Relaxed structures from a DFT study of one Ni atom on free-standing monolayer 1H-MoTe2 with one Mo vacancy

They can include metastable forms and reference structures, such as a clean host or a free molecule. Learned potentials proposed many of the starting structures, and made any amorphous part.

A slab (Mo20NiTe42, net moment 2 μB), relaxed in r2SCAN+rVV10:
63
Lattice="15.928 3.0653 0 -10.6187 12.2614 0 0 0 18" pbc="T T F"
Te 10.574 2.036 7.123
Te 1.705 11.182 7.113
Te 3.418 14.212 7.141
Te 7.063 2.055 7.232
Te -1.748 5.147 7.207
Te 1.778 5.122 7.235
Te 5.311 5.123 7.239
Te 8.854 5.118 7.213
Te 12.408 5.159 7.185
Te -7.016 8.177 7.178
Te -3.537 8.185 7.243
Te -0.002 8.157 7.227
Te 3.543 8.188 7.217
Te 7.113 8.19 7.228
Te 10.642 8.185 7.224
Te -5.309 11.249 7.219
Te -1.778 11.243 7.219
Te 5.358 11.234 7.192
Te 3.535 2.051 7.286
Te -0.007 2.006 7.417
Te -8.924 11.271 7.438
Mo 12.279 3.096 8.923
Mo 3.456 12.148 8.903
Mo 5.321 3.088 9.047
Mo 8.873 3.059 9
Mo -3.509 6.129 9.029
Mo 0.008 6.125 9.044
Mo 7.098 6.142 9.016
Mo 10.633 6.128 9.006
Mo 3.538 6.163 9.028
Mo -5.315 9.222 9.037
Mo -1.753 9.202 9.018
Mo 1.754 9.219 9.003
Mo 5.32 9.208 8.998
Mo 8.898 9.23 9.02
Mo 7.188 12.124 9.04
Mo -3.538 12.263 9.022
Mo 0.034 12.289 8.972
Mo -1.843 3.179 9.053
Mo 1.812 3.162 9.095
Mo -6.976 12.26 9.083
Ni 0.533 0.352 9.234
Te 3.775 14.435 10.398
Te 7.112 2.056 10.814
Te 5.325 5.147 10.821
Te 8.863 5.107 10.8
Te 12.387 5.083 10.807
Te -3.523 8.189 10.812
Te 0.013 8.198 10.819
Te 3.548 8.22 10.803
Te 7.096 8.201 10.796
Te 10.638 8.163 10.813
Te -8.772 11.189 10.81
Te -1.73 11.264 10.788
Te 1.771 11.273 10.806
Te 5.279 11.265 10.768
Te 0.036 14.304 10.8
Te 3.579 2.068 10.868
Te 0.006 2.171 10.851
Te -1.766 5.167 10.88
Te 1.8 5.189 10.874
Te -7.013 8.15 10.887
Te -5.242 11.236 10.875

A slab (Mo20NiTe42), relaxed in r2SCAN+rVV10:
63
Lattice="15.928 3.0653 0 -10.6187 12.2614 0 0 0 18" pbc="T T F"
Te 3.506 2.045 6.923
Te 7.038 2.048 6.878
Te 10.574 2.036 6.867
Te -1.783 5.116 6.879
Te 1.75 5.113 6.89
Te 5.291 5.112 6.889
Te 8.843 5.114 6.887
Te 12.399 5.097 6.903
Te -7.094 8.191 6.887
Te -3.573 8.191 6.884
Te -0.027 8.158 6.882
Te 3.53 8.199 6.88
Te 7.065 8.193 6.881
Te 10.613 8.171 6.875
Te -1.785 11.244 6.882
Te 1.733 11.229 6.862
Te -5.339 11.251 6.887
Te 5.291 11.279 6.901
Te 3.533 14.316 7.102
Te 0.003 1.909 7.21
Te -8.988 11.343 7.216
Mo 5.283 3.069 8.7
Mo 8.807 3.051 8.671
Mo 12.243 3.076 8.715
Mo -1.845 3.154 8.735
Mo -3.557 6.147 8.674
Mo -0.018 6.121 8.699
Mo 7.065 6.145 8.671
Mo 10.625 6.133 8.684
Mo 3.522 6.162 8.674
Mo -5.338 9.219 8.7
Mo -1.791 9.196 8.671
Mo 1.732 9.196 8.671
Mo 5.303 9.228 8.684
Mo 8.854 9.196 8.672
Mo 3.466 12.148 8.718
Mo 7.094 12.18 8.738
Mo -3.552 12.264 8.676
Mo -0.008 12.267 8.685
Mo 1.85 3.164 8.764
Mo -6.973 12.311 8.765
Te 7.055 2.046 10.482
Te 10.518 2.026 10.512
Te 5.3 5.136 10.47
Te 8.831 5.113 10.459
Te 12.359 5.106 10.516
Te -1.811 5.182 10.525
Te 1.784 5.208 10.532
Te -3.555 8.185 10.474
Te -0.03 8.179 10.475
Te 3.528 8.203 10.466
Te 7.072 8.184 10.466
Te 10.613 8.171 10.474
Te -5.241 11.231 10.537
Te -1.783 11.236 10.468
Te 1.694 11.185 10.517
Te 5.281 11.237 10.522
Te 8.879 11.194 10.519
Te 3.558 2.077 10.561
Te 3.281 14.171 10.59
Te -0.003 2.346 10.659
Te -8.607 11.112 10.662
Ni 15.908 3.074 11.138

A slab (Mo20NiTe42), relaxed in r2SCAN+rVV10:
63
Lattice="15.928 3.0653 0 -10.6187 12.2614 0 0 0 18" pbc="T T F"
Te 0.018 2.194 7.132
Te -1.786 5.141 7.115
Te 1.791 5.187 7.114
Te 3.582 2.005 7.183
Te 7.086 2.006 7.224
Te 5.303 5.109 7.222
Te 8.835 5.078 7.226
Te 12.35 5.061 7.185
Te -3.556 8.159 7.233
Te -0.001 8.167 7.216
Te 3.552 8.195 7.223
Te 7.074 8.174 7.242
Te 10.608 8.155 7.216
Te -5.274 11.185 7.181
Te -1.758 11.219 7.234
Te 1.771 11.226 7.228
Te 8.842 11.231 7.229
Te -0.02 14.254 7.204
Te 5.308 11.247 7.289
Te -8.91 11.293 7.446
Te 3.572 14.328 7.418
Mo -1.847 3.136 8.919
Mo 1.836 3.177 8.896
Mo 8.857 3.02 9.022
Mo 5.312 3.051 8.995
Mo -3.521 6.09 8.998
Mo -0.01 6.074 8.968
Mo 3.507 6.146 9.001
Mo 7.079 6.117 9.017
Mo 10.619 6.107 9.005
Mo -5.329 9.184 9.036
Mo -1.77 9.17 9.015
Mo 1.766 9.18 9.023
Mo 8.865 9.188 9.028
Mo -6.903 12.244 9.038
Mo -3.543 12.211 9.023
Mo 0.015 12.244 9.041
Mo 12.253 3.063 9.053
Mo 5.305 9.181 9.051
Mo 3.476 12.179 9.096
Mo 7.133 12.18 9.09
Ni 5.272 14.667 9.242
Te 0.007 1.758 10.39
Te 7.058 2.02 10.803
Te 3.512 2.061 10.768
Te -1.748 5.063 10.801
Te 1.745 5.082 10.796
Te 5.289 5.096 10.789
Te 8.848 5.085 10.804
Te 12.408 5.115 10.802
Te -3.534 8.13 10.801
Te -0.009 8.112 10.787
Te 3.526 8.148 10.828
Te 7.09 8.148 10.823
Te 10.637 8.143 10.805
Te -8.757 11.202 10.816
Te -1.771 11.203 10.817
Te -5.254 11.195 10.886
Te 1.719 11.166 10.876
Te 5.31 11.199 10.874
Te 8.892 11.186 10.874
Te 3.426 14.23 10.859
Te -0.054 14.262 10.873

A slab (Mo20NiTe42), relaxed in r2SCAN+rVV10:
63
Lattice="15.928 3.0653 0 -10.6187 12.2614 0 0 0 18" pbc="T T F"
Te 3.571 2.062 7.019
Te -0.014 2.178 7.025
Te -1.782 5.164 7.024
Te 1.789 5.188 7.031
Te -7.036 8.136 7.03
Te -8.739 11.165 7.027
Te -5.234 11.222 7.031
Te 7.104 2.039 7.089
Te 12.376 5.047 7.147
Te 5.318 5.135 7.09
Te 8.853 5.098 7.114
Te 10.624 8.147 7.113
Te -3.53 8.179 7.101
Te 0.008 8.197 7.099
Te 3.545 8.21 7.103
Te 7.076 8.19 7.12
Te -1.729 11.255 7.12
Te 5.253 11.268 7.147
Te 1.787 11.284 7.157
Te 0.042 14.297 7.158
Te 3.789 14.452 7.537
Ni 0.581 0.337 8.592
Mo 1.792 3.145 8.791
Mo -7.002 12.245 8.795
Mo 5.307 3.067 8.853
Mo 8.837 3.052 8.913
Mo -1.847 3.182 8.856
Mo -3.518 6.124 8.887
Mo -0.006 6.116 8.865
Mo 7.086 6.132 8.899
Mo 10.613 6.115 8.924
Mo 3.531 6.155 8.881
Mo -5.332 9.207 8.868
Mo -1.766 9.203 8.897
Mo 1.767 9.196 8.913
Mo 5.302 9.206 8.923
Mo 8.869 9.221 8.896
Mo 7.143 12.14 8.857
Mo -3.537 12.25 8.888
Mo 0.006 12.264 8.966
Mo 12.301 3.061 9.053
Mo 3.492 12.193 9.053
Te -0.027 1.93 10.436
Te -8.965 11.276 10.436
Te 3.507 2.031 10.602
Te 7.039 2.038 10.681
Te -1.753 5.138 10.711
Te 1.763 5.096 10.663
Te 5.296 5.099 10.668
Te 8.836 5.1 10.711
Te 12.4 5.153 10.745
Te -0.009 8.15 10.682
Te -7.046 8.182 10.718
Te -3.552 8.179 10.669
Te 3.537 8.169 10.708
Te 7.095 8.175 10.692
Te 10.628 8.183 10.692
Te -5.334 11.244 10.672
Te -1.799 11.226 10.714
Te 5.354 11.232 10.746
Te 1.714 11.18 10.797
Te -0.083 14.285 10.797
Te 3.302 14.17 10.981

A slab (Mo20NiTe42), relaxed in r2SCAN+rVV10:
63
Lattice="15.928 3.0653 0 -10.6187 12.2614 0 0 0 18" pbc="T T F"
Te -1.77 5.168 7.141
Te -5.292 11.223 7.146
Te -0.032 14.275 7.139
Te 3.536 2.049 7.199
Te 7.066 2.043 7.213
Te 5.299 5.12 7.206
Te 8.852 5.094 7.214
Te 12.392 5.1 7.214
Te 1.759 5.159 7.16
Te -7.038 8.153 7.154
Te -3.553 8.182 7.219
Te -0.009 8.176 7.207
Te 3.531 8.186 7.212
Te 7.102 8.175 7.224
Te 10.639 8.163 7.197
Te -1.773 11.246 7.221
Te 1.732 11.224 7.155
Te 5.309 11.206 7.188
Te -0.013 2.045 7.366
Te -8.896 11.237 7.392
Te 3.587 14.314 7.399
Ni 0.02 0.064 9.001
Mo 8.869 3.025 9
Mo 12.22 3.042 9
Mo 5.297 3.077 9
Mo -1.842 3.235 9
Mo 1.843 3.198 9
Mo -3.52 6.122 9
Mo -0.012 6.116 9
Mo 3.51 6.138 9
Mo 7.078 6.117 9
Mo 10.623 6.132 9
Mo -5.343 9.228 9
Mo -1.773 9.193 9
Mo 1.741 9.217 9
Mo 5.31 9.194 9
Mo 8.907 9.212 9
Mo 3.481 12.092 9
Mo 7.142 12.084 9
Mo -3.575 12.246 9
Mo -6.934 12.268 9
Mo 0.022 12.288 9
Te -0.013 2.045 10.634
Te -8.896 11.237 10.608
Te 3.587 14.314 10.602
Te 3.536 2.049 10.801
Te 7.066 2.043 10.787
Te 5.299 5.12 10.793
Te 8.852 5.094 10.786
Te 12.392 5.101 10.786
Te 1.759 5.159 10.84
Te -7.038 8.153 10.846
Te -3.553 8.182 10.781
Te -0.009 8.176 10.793
Te 3.531 8.186 10.788
Te 7.102 8.175 10.776
Te 10.639 8.163 10.803
Te -1.773 11.246 10.779
Te 1.732 11.224 10.845
Te 5.309 11.206 10.812
Te -1.77 5.168 10.858
Te -5.292 11.223 10.854
Te -0.032 14.275 10.861

A slab (Mo20NiTe42), relaxed in r2SCAN+rVV10:
63
Lattice="15.928 3.0653 0 -10.6187 12.2614 0 0 0 18" pbc="T T F"
Te 3.52 2.034 6.901
Te 7.069 2.049 6.88
Te 10.63 2.051 6.89
Te -1.759 5.104 6.886
Te 1.768 5.114 6.887
Te 5.306 5.114 6.881
Te 8.861 5.117 6.889
Te 12.41 5.106 6.923
Te -7.045 8.166 6.867
Te -3.53 8.185 6.882
Te 0.008 8.163 6.884
Te 3.551 8.197 6.875
Te 7.083 8.193 6.887
Te 10.641 8.163 6.878
Te -5.276 11.239 6.862
Te -1.737 11.25 6.882
Te 1.777 11.251 6.879
Te 5.321 11.281 6.902
Te -8.849 11.255 7.102
Te -0.015 1.898 7.216
Te 3.66 14.401 7.21
Mo 1.838 3.145 8.738
Mo 5.291 3.07 8.683
Mo 8.836 3.061 8.674
Mo -3.53 6.144 8.676
Mo 0 6.121 8.699
Mo 7.08 6.138 8.671
Mo 10.634 6.132 8.7
Mo 3.543 6.161 8.671
Mo -5.304 9.212 8.684
Mo -1.754 9.204 8.671
Mo 1.77 9.199 8.674
Mo 5.31 9.227 8.684
Mo 8.888 9.193 8.671
Mo 3.507 12.178 8.735
Mo 7.149 12.156 8.715
Mo -6.939 12.28 8.718
Mo -3.515 12.254 8.67
Mo 0.023 12.277 8.698
Mo 12.268 3.112 8.763
Mo -1.86 3.159 8.765
Te 3.561 2.046 10.522
Te 7.066 2.046 10.466
Te 10.531 2.033 10.531
Te 5.31 5.124 10.466
Te 8.836 5.113 10.47
Te -1.791 5.199 10.537
Te 1.8 5.184 10.519
Te -7.008 8.122 10.512
Te -3.524 8.191 10.468
Te 0.004 8.182 10.474
Te 3.551 8.197 10.474
Te 7.09 8.183 10.459
Te 10.634 8.179 10.481
Te -5.218 11.227 10.517
Te -1.753 11.238 10.475
Te 1.733 11.194 10.524
Te 5.333 11.242 10.516
Te 12.355 5.135 10.561
Te -8.598 11.11 10.591
Te -0.005 2.343 10.661
Te 3.285 14.177 10.658
Ni 0.008 0.005 11.138

A slab (Mo20NiTe42, net moment 2 μB), relaxed in r2SCAN+rVV10:
63
Lattice="15.928 3.0653 0 -10.6187 12.2614 0 0 0 18" pbc="T T F"
Te -7.014 8.159 7.136
Te 1.721 11.222 7.132
Te 7.076 2.043 7.209
Te 3.558 2.057 7.192
Te -1.76 5.147 7.151
Te 5.306 5.129 7.221
Te 8.853 5.103 7.213
Te 12.385 5.115 7.188
Te 1.771 5.155 7.156
Te -3.536 8.18 7.216
Te 0.003 8.168 7.218
Te 3.541 8.199 7.209
Te 7.103 8.191 7.217
Te 10.641 8.169 7.21
Te -5.278 11.224 7.155
Te -1.766 11.246 7.218
Te 5.319 11.245 7.218
Te -0.022 14.285 7.159
Te 0.008 2.042 7.37
Te -8.88 11.258 7.399
Te 3.588 14.319 7.399
Ni 0.007 0.067 9.001
Mo 8.862 3.037 9.001
Mo 5.311 3.069 9.002
Mo 12.242 3.09 9
Mo -1.865 3.195 9.001
Mo 1.878 3.2 9.002
Mo -3.503 6.125 9.001
Mo 0.001 6.094 9.001
Mo 7.092 6.141 9.001
Mo 10.632 6.122 9
Mo 3.504 6.154 9.001
Mo -5.326 9.218 9.001
Mo -1.765 9.197 9.001
Mo 1.758 9.231 9
Mo 5.319 9.2 9.001
Mo 8.897 9.231 9.001
Mo 3.422 12.104 9
Mo 7.21 12.108 9.001
Mo -3.557 12.249 9.001
Mo -6.916 12.287 9.002
Mo 0.03 12.277 9
Te 0.007 2.041 10.631
Te -8.882 11.257 10.603
Te 3.587 14.319 10.602
Te 7.077 2.043 10.794
Te 3.558 2.058 10.812
Te 5.306 5.13 10.782
Te 8.853 5.103 10.788
Te 12.385 5.114 10.813
Te 1.771 5.156 10.846
Te -3.536 8.18 10.786
Te 0.003 8.169 10.784
Te 3.541 8.2 10.793
Te 7.103 8.192 10.785
Te 10.641 8.169 10.791
Te -5.278 11.223 10.849
Te -1.764 11.246 10.784
Te 5.318 11.245 10.782
Te -0.021 14.284 10.841
Te -1.761 5.146 10.85
Te -7.014 8.158 10.866
Te 1.721 11.222 10.868

A slab (Mo20NiTe42, net moment 2 μB), relaxed in r2SCAN+rVV10:
63
Lattice="15.928 3.0653 0 -10.6187 12.2614 0 0 0 18" pbc="T T F"
Te -1.756 5.175 7.132
Te -0.041 14.271 7.134
Te 7.069 2.042 7.209
Te 3.552 2.059 7.187
Te 5.308 5.123 7.212
Te 8.857 5.094 7.216
Te 12.394 5.113 7.218
Te 1.769 5.152 7.16
Te -7.034 8.165 7.155
Te -3.541 8.189 7.217
Te 0.009 8.182 7.217
Te 3.546 8.192 7.208
Te 7.104 8.182 7.22
Te 10.645 8.175 7.208
Te -5.276 11.228 7.151
Te -1.761 11.248 7.215
Te 1.745 11.236 7.153
Te 5.318 11.232 7.19
Te -0.006 2.01 7.397
Te -8.849 11.25 7.369
Te 3.577 14.34 7.398
Mo 8.861 3.02 9
Mo 12.194 3.042 9
Mo 5.301 3.073 9
Mo 1.871 3.193 9
Mo -1.841 3.26 9
Mo -3.499 6.138 9
Mo 0.004 6.112 9
Mo 3.515 6.148 9
Mo 7.088 6.128 9
Mo 10.622 6.135 9
Mo -5.336 9.228 9
Mo -1.765 9.206 9
Mo 1.773 9.232 9
Mo 5.317 9.208 9
Mo 8.893 9.23 9
Mo 3.485 12.123 9
Mo 7.147 12.116 9
Ni -10.557 12.239 9
Mo -3.557 12.247 9
Mo -6.913 12.295 9
Mo 0.033 12.28 9
Te -0.006 2.01 10.603
Te -8.849 11.25 10.63
Te 3.577 14.34 10.601
Te 7.069 2.042 10.791
Te 3.552 2.059 10.813
Te 5.308 5.123 10.788
Te 8.857 5.094 10.784
Te 12.394 5.113 10.782
Te 1.769 5.152 10.84
Te -7.034 8.165 10.845
Te -3.541 8.189 10.783
Te 0.009 8.182 10.783
Te 3.546 8.192 10.792
Te 7.104 8.182 10.78
Te 10.645 8.175 10.792
Te -5.276 11.228 10.849
Te -1.761 11.248 10.785
Te 1.745 11.236 10.847
Te 5.318 11.232 10.81
Te -1.756 5.175 10.868
Te -0.041 14.271 10.866
